Relaxed crystal structures

Ti2BC (Cmcm), relaxed in r2SCAN:
{"group": "Cmcm", "cell": {"a": 3.166, "b": 17.499, "c": 3.039}, "sites": [["Ti", "4c", 0, 0.0701, 0.25], ["Ti", "4c", 0, 0.3084, 0.25], ["B", "4c", 0, 0.4726, 0.25], ["C", "4c", 0, 0.1885, 0.25]]}

Ti2BC (P-3m1), relaxed in r2SCAN:
{"group": "P-3m1", "cell": {"a": 3.06, "c": 10.564}, "sites": [["Ti", "2c", 0, 0, 0.1547], ["Ti", "2d", "1/3", "2/3", 0.3765], ["B", "2d", "1/3", "2/3", 0.0023], ["C", "2d", "1/3", "2/3", 0.7252]]}

Ti4B2C3 (P-3m1), no spin, relaxed in r2SCAN:
{"group": "P-3m1", "cell": {"a": 3.055, "c": 10.712}, "sites": [["Ti", "2c", 0, 0, 0.1574], ["Ti", "2d", "1/3", "2/3", 0.3855], ["B", "2d", "1/3", "2/3", 0.0041], ["C", "2d", "1/3", "2/3", 0.7338], ["C", "1b", 0, 0, 0.5]]}

Ti2BC (C2/m), relaxed in r2SCAN:
{"group": "C2/m", "cell": {"a": 10.521, "b": 6.089, "c": 10.732, "beta": 90.06}, "sites": [["Ti", "4i", -0.0009, 0, 0.1552], ["Ti", "4i", 0.5054, 0, 0.1487], ["Ti", "8j", 0.2479, 0.2585, 0.1507], ["Ti", "4i", 0.1594, 0, 0.378], ["Ti", "4i", 0.6614, 0, 0.3756], ["Ti", "8j", 0.4242, 0.2565, 0.3834], ["B", "4i", 0.1663, 0, 0.0039], ["B", "4i", 0.6666, 0, -0.0009], ["B", "8j", 0.4167, 0.2506, 0.004], ["C", "4i", 0.1678, 0, 0.7272], ["C", "8j", 0.4158, 0.2508, 0.7304], ["C", "2c", 0, 0, 0.5], ["C", "2d", 0, 0.5, 0.5]]}

Ti2BC (Pmma), relaxed in r2SCAN:
{"group": "Pmma", "cell": {"a": 6.304, "b": 3.041, "c": 17.739}, "sites": [["Ti", "2a", 0, 0, 0], ["Ti", "4j", -0.0003, 0.5, 0.143], ["Ti", "2e", 0.25, 0, 0.258], ["Ti", "2e", 0.25, 0, 0.7393], ["Ti", "4j", -0.0177, 0.5, 0.379], ["Ti", "2e", 0.25, 0, 0.5022], ["B", "2f", 0.25, 0.5, 0.0501], ["B", "2f", 0.25, 0.5, 0.9506], ["B", "2e", 0.25, 0, 0.1026], ["B", "2e", 0.25, 0, 0.8989], ["C", "4j", 0.0016, 0.5, 0.2602], ["C", "2e", 0.25, 0, 0.62], ["C", "2d", 0, 0.5, 0.5]]}

Ti2BC (C2/m), relaxed in r2SCAN:
{"group": "C2/m", "cell": {"a": 10.519, "b": 6.094, "c": 21.448, "beta": 90}, "sites": [["Ti", "4i", 0.2494, 0, 0.0006], ["Ti", "4g", 0, 0.2481, 0], ["Ti", "4i", 0.7491, 0, 0.1522], ["Ti", "4i", 0.2546, 0, 0.1498], ["Ti", "8j", 0.998, 0.2578, 0.1506], ["Ti", "4i", 0.9091, 0, 0.2642], ["Ti", "4i", 0.4109, 0, 0.2626], ["Ti", "8j", 0.1737, 0.257, 0.267], ["Ti", "4i", 0.5907, 0, 0.387], ["Ti", "4i", 0.0891, 0, 0.3873], ["Ti", "8j", 0.326, 0.2559, 0.383], ["Ti", "4i", 0.244, 0, 0.5024], ["Ti", "4h", 0, 0.2361, 0.5], ["B", "4i", 0.4167, 0, 0.0759], ["B", "4i", 0.9166, 0, 0.0761], ["B", "4i", 0.0833, 0, 0.0766], ["B", "4i", 0.5837, 0, 0.074], ["B", "8j", 0.6665, 0.25, 0.076], ["B", "8j", 0.3332, 0.2507, 0.0739], ["C", "4i", 0.5819, 0, 0.2116], ["C", "8j", 0.3337, 0.251, 0.21], ["C", "4i", 0.2493, 0, 0.3253], ["C", "4i", 0.7499, 0, 0.3253], ["C", "4i", 0.9179, 0, 0.4402], ["C", "8j", 0.6649, 0.2482, 0.4413]]}
